Relaxed structures from a DFT study of CH3CH2CH2CH adsorbed on Co/Si-terminated CoSi(100)

They can include metastable forms and reference structures, such as a clean host or a free molecule. Learned potentials proposed many of the starting structures, and made any amorphous part.

A slab (C4Co48H8Si48), relaxed in rev-vdW-DF2 with the first 48 atoms held:
108
Lattice="12.4992 0 0 -3.1248 9.3744 0 0 0 25" pbc="T T F"
Co 0 2.219 6
Co 6.25 2.219 6
Co 3.125 5.344 6
Co 9.374 5.344 6
Co 0 8.469 6
Co 6.25 8.469 6
Si 0.983 0 6.055
Si 7.232 0 6.055
Si 4.107 3.125 6.055
Si 10.357 3.125 6.055
Si 0.983 6.25 6.055
Si 7.232 6.25 6.055
Si 4.687 0.58 6.874
Si 10.937 0.58 6.874
Co 2.468 1.562 6.929
Co 8.718 1.562 6.929
Si 1.562 3.704 6.874
Si 7.812 3.704 6.874
Co -0.657 4.687 6.929
Co 5.593 4.687 6.929
Si -1.562 6.829 6.874
Si 4.687 6.829 6.874
Co 2.468 7.812 6.929
Co 8.718 7.812 6.929
Co 4.687 2.468 8.21
Co 10.937 2.468 8.21
Co 1.562 5.593 8.21
Co 7.812 5.593 8.21
Co -1.562 8.718 8.21
Co 4.687 8.718 8.21
Si 0.58 1.562 8.264
Si 6.829 1.562 8.264
Si 3.704 4.687 8.264
Si 9.954 4.687 8.264
Si 0.58 7.812 8.264
Si 6.829 7.812 8.264
Co 5.344 0 9.139
Co 11.594 0 9.139
Si 3.125 0.983 9.084
Si 9.374 0.983 9.084
Co 2.219 3.125 9.139
Co 8.469 3.125 9.139
Si 0 4.107 9.084
Si 6.25 4.107 9.084
Co -0.906 6.25 9.139
Co 5.344 6.25 9.139
Si 3.125 7.232 9.084
Si 9.374 7.232 9.084
Co 0.016 2.213 10.423
Co 6.265 2.217 10.43
Co 3.134 5.34 10.425
Co 9.388 5.337 10.419
Co 0.013 8.467 10.428
Co 6.27 8.48 10.421
Si 7.238 0.004 10.5
Si 4.108 3.123 10.492
Si 10.361 3.118 10.475
Si 0.983 6.25 10.494
Si 7.236 6.252 10.485
Si -2.143 9.372 10.49
Si 4.695 0.572 11.304
Co 2.485 1.535 11.311
Co 8.731 1.543 11.35
Si 1.565 3.694 11.302
Si 7.824 3.701 11.309
Co -0.641 4.667 11.295
Co 5.603 4.667 11.303
Si -1.562 6.821 11.306
Si 4.691 6.822 11.299
Co 2.489 7.788 11.31
Co 8.739 7.79 11.303
Si 10.953 0.544 11.356
Co 4.731 2.496 12.613
Co 10.963 2.481 12.562
Co 1.603 5.611 12.612
Co 7.855 5.626 12.598
Co -1.524 8.741 12.609
Co 4.753 8.733 12.61
Si 0.583 1.529 12.81
Si 6.851 1.552 12.846
Si 3.726 4.669 12.846
Si 9.982 4.672 12.823
Si 0.608 7.795 12.838
Si 6.877 7.79 12.819
Co 2.196 3.064 13.405
Co 8.453 3.099 13.431
Co -0.914 6.197 13.405
Co 5.333 6.201 13.403
Co 2.215 9.323 13.409
Si 3.222 0.942 13.467
Si 0.071 4.059 13.457
Si 6.333 4.091 13.451
Si 3.225 7.201 13.468
Si 9.473 7.188 13.503
Co 8.495 9.269 13.535
Si 9.4 0.976 13.583
C 10.364 0.376 15.053
H 8.536 2.784 15.358
H 6.785 8.864 15.523
H 11.525 2.137 15.585
H 9.78 3.964 15.947
C 10.929 1.347 16.077
C 9.097 3.163 16.262
H 11.626 0.802 16.737
C 9.84 2.018 16.946
H 8.32 3.598 16.907
H 9.124 1.252 17.288
H 10.322 2.425 17.852

A slab (C4Co48H8Si48), relaxed in rev-vdW-DF2 with the first 48 atoms held:
108
Lattice="12.4992 0 0 -3.1248 9.3744 0 0 0 25" pbc="T T F"
Co 0 2.219 6
Co 6.25 2.219 6
Co 3.125 5.344 6
Co 9.374 5.344 6
Co 0 8.469 6
Co 6.25 8.469 6
Si 0.983 0 6.055
Si 7.232 0 6.055
Si 4.107 3.125 6.055
Si 10.357 3.125 6.055
Si 0.983 6.25 6.055
Si 7.232 6.25 6.055
Si 4.687 0.58 6.874
Si 10.937 0.58 6.874
Co 2.468 1.562 6.929
Co 8.718 1.562 6.929
Si 1.562 3.704 6.874
Si 7.812 3.704 6.874
Co -0.657 4.687 6.929
Co 5.593 4.687 6.929
Si -1.562 6.829 6.874
Si 4.687 6.829 6.874
Co 2.468 7.812 6.929
Co 8.718 7.812 6.929
Co 4.687 2.468 8.21
Co 10.937 2.468 8.21
Co 1.562 5.593 8.21
Co 7.812 5.593 8.21
Co -1.562 8.718 8.21
Co 4.687 8.718 8.21
Si 0.58 1.562 8.264
Si 6.829 1.562 8.264
Si 3.704 4.687 8.264
Si 9.954 4.687 8.264
Si 0.58 7.812 8.264
Si 6.829 7.812 8.264
Co 5.344 0 9.139
Co 11.594 0 9.139
Si 3.125 0.983 9.084
Si 9.374 0.983 9.084
Co 2.219 3.125 9.139
Co 8.469 3.125 9.139
Si 0 4.107 9.084
Si 6.25 4.107 9.084
Co -0.906 6.25 9.139
Co 5.344 6.25 9.139
Si 3.125 7.232 9.084
Si 9.374 7.232 9.084
Co 0.018 2.211 10.415
Co 6.263 2.22 10.427
Co 3.134 5.34 10.427
Co 9.384 5.337 10.421
Co 0.012 8.465 10.422
Co 6.272 8.483 10.428
Si 7.241 0.015 10.498
Si 4.106 3.126 10.492
Si 10.355 3.112 10.498
Si 0.983 6.247 10.495
Si 7.232 6.253 10.484
Si -2.14 9.372 10.493
Si 4.691 0.57 11.298
Si 10.958 0.567 11.3
Co 2.487 1.534 11.311
Si 1.568 3.691 11.303
Si 7.811 3.704 11.319
Co -0.636 4.65 11.301
Co 5.599 4.676 11.305
Si -1.55 6.816 11.295
Si 4.688 6.826 11.299
Co 2.482 7.789 11.306
Co 8.736 7.777 11.31
Co 8.731 1.569 11.395
Co 4.733 2.495 12.608
Co 10.983 2.458 12.603
Co 1.604 5.609 12.615
Co 7.846 5.614 12.597
Co -1.508 8.73 12.606
Co 4.74 8.729 12.593
Si 0.612 1.545 12.843
Si 6.849 1.569 12.81
Si 3.729 4.676 12.843
Si 9.978 4.664 12.783
Si 0.616 7.791 12.859
Si 6.859 7.798 12.851
Co 2.215 3.069 13.406
Co -0.913 6.182 13.393
Co 5.321 6.217 13.422
Co 2.216 9.331 13.395
Co 8.505 9.302 13.393
Si 3.229 0.944 13.472
Si 0.085 4.052 13.467
Si 6.286 4.116 13.479
Si 3.214 7.214 13.469
Si 9.483 7.17 13.459
Si 9.518 0.87 13.58
Co 8.406 3.16 13.564
C 8.562 1.7 14.949
H 8.948 3.878 14.983
H 7.662 1.216 15.355
C 9.031 2.891 15.683
H 10.126 2.91 15.839
H 8.324 5.45 16.633
H 7.167 3.216 16.703
C 8.244 3.295 16.929
C 8.582 4.706 17.403
H 9.657 4.807 17.62
H 8.459 2.559 17.721
H 8.028 4.964 18.317

A slab (C4Co48H8Si48), relaxed in rev-vdW-DF2 with the first 48 atoms held:
108
Lattice="12.4992 0 0 -3.1248 9.3744 0 0 0 25" pbc="T T F"
Co 0 2.219 6
Co 6.25 2.219 6
Co 3.125 5.344 6
Co 9.374 5.344 6
Co 0 8.469 6
Co 6.25 8.469 6
Si 0.983 0 6.055
Si 7.232 0 6.055
Si 4.107 3.125 6.055
Si 10.357 3.125 6.055
Si 0.983 6.25 6.055
Si 7.232 6.25 6.055
Si 4.687 0.58 6.874
Si 10.937 0.58 6.874
Co 2.468 1.562 6.929
Co 8.718 1.562 6.929
Si 1.562 3.704 6.874
Si 7.812 3.704 6.874
Co -0.657 4.687 6.929
Co 5.593 4.687 6.929
Si -1.562 6.829 6.874
Si 4.687 6.829 6.874
Co 2.468 7.812 6.929
Co 8.718 7.812 6.929
Co 4.687 2.468 8.21
Co 10.937 2.468 8.21
Co 1.562 5.593 8.21
Co 7.812 5.593 8.21
Co -1.562 8.718 8.21
Co 4.687 8.718 8.21
Si 0.58 1.562 8.264
Si 6.829 1.562 8.264
Si 3.704 4.687 8.264
Si 9.954 4.687 8.264
Si 0.58 7.812 8.264
Si 6.829 7.812 8.264
Co 5.344 0 9.139
Co 11.594 0 9.139
Si 3.125 0.983 9.084
Si 9.374 0.983 9.084
Co 2.219 3.125 9.139
Co 8.469 3.125 9.139
Si 0 4.107 9.084
Si 6.25 4.107 9.084
Co -0.906 6.25 9.139
Co 5.344 6.25 9.139
Si 3.125 7.232 9.084
Si 9.374 7.232 9.084
Co 0.012 2.216 10.422
Co 6.272 2.232 10.427
Co 3.14 5.346 10.428
Co 9.392 5.336 10.415
Co 0.008 8.465 10.427
Co 6.26 8.461 10.421
Si 7.233 0.003 10.483
Si 4.116 3.141 10.498
Si 10.359 3.123 10.493
Si 7.23 6.238 10.498
Si 0.982 6.251 10.491
Si -2.142 9.372 10.495
Si 4.687 0.577 11.297
Si 10.948 0.566 11.295
Co 2.482 1.54 11.305
Co 8.736 1.527 11.309
Si 1.567 3.695 11.298
Si 7.833 3.693 11.299
Co -0.637 4.659 11.311
Si -1.557 6.816 11.303
Si 4.689 6.829 11.322
Co 2.474 7.802 11.301
Co 8.738 7.775 11.302
Co 5.606 4.695 11.393
Co 4.739 2.48 12.592
Co 10.991 2.481 12.606
Co 1.607 5.621 12.607
Co 7.858 5.584 12.603
Co -1.521 8.735 12.615
Co 4.722 8.74 12.598
Si 6.859 1.549 12.849
Si 3.726 4.696 12.817
Si 9.986 4.67 12.843
Si 0.604 7.802 12.844
Si 6.852 7.787 12.79
Si 0.616 1.542 12.859
Co 2.216 3.083 13.396
Co 8.504 3.052 13.39
Co -0.91 6.194 13.406
Co 2.197 9.341 13.419
Co 8.461 9.307 13.394
Si 9.483 0.921 13.458
Si 3.213 0.965 13.468
Si 0.105 4.069 13.473
Si 3.16 7.24 13.466
Si 9.46 7.177 13.467
Si 6.391 3.993 13.572
Co 5.273 6.291 13.579
C 5.449 4.82 14.949
H 5.803 6.989 15.059
H 4.559 4.331 15.368
C 5.969 5.984 15.699
H 7.071 5.989 15.759
H 3.622 7.51 16.413
H 3.256 5.773 16.52
C 3.82 6.593 16.99
C 5.316 6.3 17.053
H 5.842 7.157 17.501
H 5.505 5.435 17.712
H 3.411 6.74 18

A slab (C4Co48H8Si48), relaxed in rev-vdW-DF2 with the first 48 atoms held:
108
Lattice="12.4992 0 0 -3.1248 9.3744 0 0 0 25" pbc="T T F"
Co 0 2.219 6
Co 6.25 2.219 6
Co 3.125 5.344 6
Co 9.374 5.344 6
Co 0 8.469 6
Co 6.25 8.469 6
Si 0.983 0 6.055
Si 7.232 0 6.055
Si 4.107 3.125 6.055
Si 10.357 3.125 6.055
Si 0.983 6.25 6.055
Si 7.232 6.25 6.055
Si 4.687 0.58 6.874
Si 10.937 0.58 6.874
Co 2.468 1.562 6.929
Co 8.718 1.562 6.929
Si 1.562 3.704 6.874
Si 7.812 3.704 6.874
Co -0.657 4.687 6.929
Co 5.593 4.687 6.929
Si -1.562 6.829 6.874
Si 4.687 6.829 6.874
Co 2.468 7.812 6.929
Co 8.718 7.812 6.929
Co 4.687 2.468 8.21
Co 10.937 2.468 8.21
Co 1.562 5.593 8.21
Co 7.812 5.593 8.21
Co -1.562 8.718 8.21
Co 4.687 8.718 8.21
Si 0.58 1.562 8.264
Si 6.829 1.562 8.264
Si 3.704 4.687 8.264
Si 9.954 4.687 8.264
Si 0.58 7.812 8.264
Si 6.829 7.812 8.264
Co 5.344 0 9.139
Co 11.594 0 9.139
Si 3.125 0.983 9.084
Si 9.374 0.983 9.084
Co 2.219 3.125 9.139
Co 8.469 3.125 9.139
Si 0 4.107 9.084
Si 6.25 4.107 9.084
Co -0.906 6.25 9.139
Co 5.344 6.25 9.139
Si 3.125 7.232 9.084
Si 9.374 7.232 9.084
Co 0.01 2.216 10.427
Co 6.262 2.221 10.42
Co 3.146 5.35 10.425
Co 9.387 5.339 10.423
Co 0.014 8.469 10.429
Co 6.267 8.463 10.414
Si 0.983 0.002 10.495
Si 4.109 3.126 10.49
Si 10.358 3.121 10.495
Si 7.236 6.248 10.488
Si 0.988 6.256 10.49
Si 4.105 9.369 10.487
Si 4.69 0.575 11.311
Si 10.943 0.567 11.301
Co 2.48 1.546 11.314
Co 8.732 1.529 11.306
Si 1.566 3.697 11.302
Si 7.826 3.69 11.298
Co -0.641 4.661 11.308
Co 5.606 4.669 11.328
Si -1.558 6.819 11.3
Si 4.704 6.819 11.31
Co 8.736 7.784 11.306
Co 2.478 7.807 11.358
Co 4.731 2.475 12.604
Co 10.981 2.485 12.615
Co 1.607 5.612 12.59
Co 7.868 5.607 12.602
Co -1.517 8.745 12.611
Co 4.719 8.722 12.582
Si 0.607 1.546 12.849
Si 6.85 1.524 12.819
Si 3.728 4.668 12.831
Si 9.988 4.667 12.849
Si 0.597 7.82 12.808
Si 6.85 7.787 12.824
Co 2.203 3.086 13.419
Co 8.466 3.057 13.398
Co -0.91 6.203 13.396
Co 5.365 6.167 13.448
Co 8.457 9.317 13.404
Si 9.465 0.921 13.458
Si 3.19 0.982 13.51
Si 6.363 4.043 13.457
Si 0.094 4.085 13.471
Si 3.224 7.139 13.53
Si 9.475 7.196 13.47
Co 5.277 0.021 13.557
C 2.531 7.982 15.016
H 4.995 6.186 15.309
H 1.619 7.529 15.436
H 4.22 9.194 15.646
H 6.102 7.509 15.901
C 3.449 8.539 16.091
C 5.348 6.774 16.213
H 2.862 9.17 16.782
H 5.833 6.021 16.851
C 4.161 7.434 16.911
H 3.424 6.669 17.21
H 4.538 7.888 17.844

A slab (C4Co48H8Si48), relaxed in rev-vdW-DF2 with the first 48 atoms held:
108
Lattice="12.4992 0 0 -3.1248 9.3744 0 0 0 25" pbc="T T F"
Co 0 2.219 6
Co 6.25 2.219 6
Co 3.125 5.344 6
Co 9.374 5.344 6
Co 0 8.469 6
Co 6.25 8.469 6
Si 0.983 0 6.055
Si 7.232 0 6.055
Si 4.107 3.125 6.055
Si 10.357 3.125 6.055
Si 0.983 6.25 6.055
Si 7.232 6.25 6.055
Si 4.687 0.58 6.874
Si 10.937 0.58 6.874
Co 2.468 1.562 6.929
Co 8.718 1.562 6.929
Si 1.562 3.704 6.874
Si 7.812 3.704 6.874
Co -0.657 4.687 6.929
Co 5.593 4.687 6.929
Si -1.562 6.829 6.874
Si 4.687 6.829 6.874
Co 2.468 7.812 6.929
Co 8.718 7.812 6.929
Co 4.687 2.468 8.21
Co 10.937 2.468 8.21
Co 1.562 5.593 8.21
Co 7.812 5.593 8.21
Co -1.562 8.718 8.21
Co 4.687 8.718 8.21
Si 0.58 1.562 8.264
Si 6.829 1.562 8.264
Si 3.704 4.687 8.264
Si 9.954 4.687 8.264
Si 0.58 7.812 8.264
Si 6.829 7.812 8.264
Co 5.344 0 9.139
Co 11.594 0 9.139
Si 3.125 0.983 9.084
Si 9.374 0.983 9.084
Co 2.219 3.125 9.139
Co 8.469 3.125 9.139
Si 0 4.107 9.084
Si 6.25 4.107 9.084
Co -0.906 6.25 9.139
Co 5.344 6.25 9.139
Si 3.125 7.232 9.084
Si 9.374 7.232 9.084
Co 0.014 2.216 10.428
Co 6.257 2.209 10.423
Co 9.383 5.339 10.422
Co 3.14 5.351 10.424
Co 0.019 8.475 10.423
Co 6.266 8.463 10.423
Si 0.985 0.005 10.495
Si 4.106 3.119 10.485
Si 10.357 3.123 10.494
Si 7.235 6.248 10.493
Si 0.986 6.257 10.493
Si 4.111 9.372 10.485
Si 10.945 0.571 11.302
Co 2.48 1.543 11.333
Co 8.736 1.536 11.301
Si 1.562 3.706 11.293
Si 7.816 3.696 11.293
Co -0.647 4.666 11.303
Co 5.605 4.658 11.299
Si -1.564 6.819 11.296
Si 4.705 6.819 11.299
Co 2.486 7.811 11.341
Co 8.738 7.787 11.309
Si 4.686 0.559 11.355
Co 4.701 2.469 12.594
Co 10.98 2.49 12.613
Co 1.612 5.621 12.606
Co 7.857 5.607 12.612
Co -1.503 8.743 12.595
Co 4.739 8.732 12.6
Si 6.836 1.532 12.777
Si 3.745 4.669 12.845
Si 0.613 7.79 12.805
Si 6.867 7.794 12.843
Si 0.605 1.558 12.86
Si 9.98 4.665 12.863
Co 2.186 3.133 13.404
Co 8.44 3.062 13.395
Si 6.331 4.051 13.445
Co -0.919 6.204 13.397
Co 5.357 6.191 13.4
Co 8.468 9.322 13.404
Si 9.47 0.942 13.462
Si 0.077 4.091 13.464
Si 3.253 7.144 13.478
Si 9.48 7.204 13.466
Si 3.108 1.05 13.61
Co 2.281 9.243 13.571
C 3.944 0.019 14.932
H 6.132 0.36 15.048
H 0.258 8.522 15.294
H 4.884 2.541 15.555
C 5.143 0.406 15.721
H 7.325 2.175 16.078
C 5.192 1.814 16.325
H 2.256 9.015 16.478
C 6.566 2.171 16.88
H 4.427 1.857 17.119
H 6.564 3.17 17.338
H 6.892 1.448 17.644
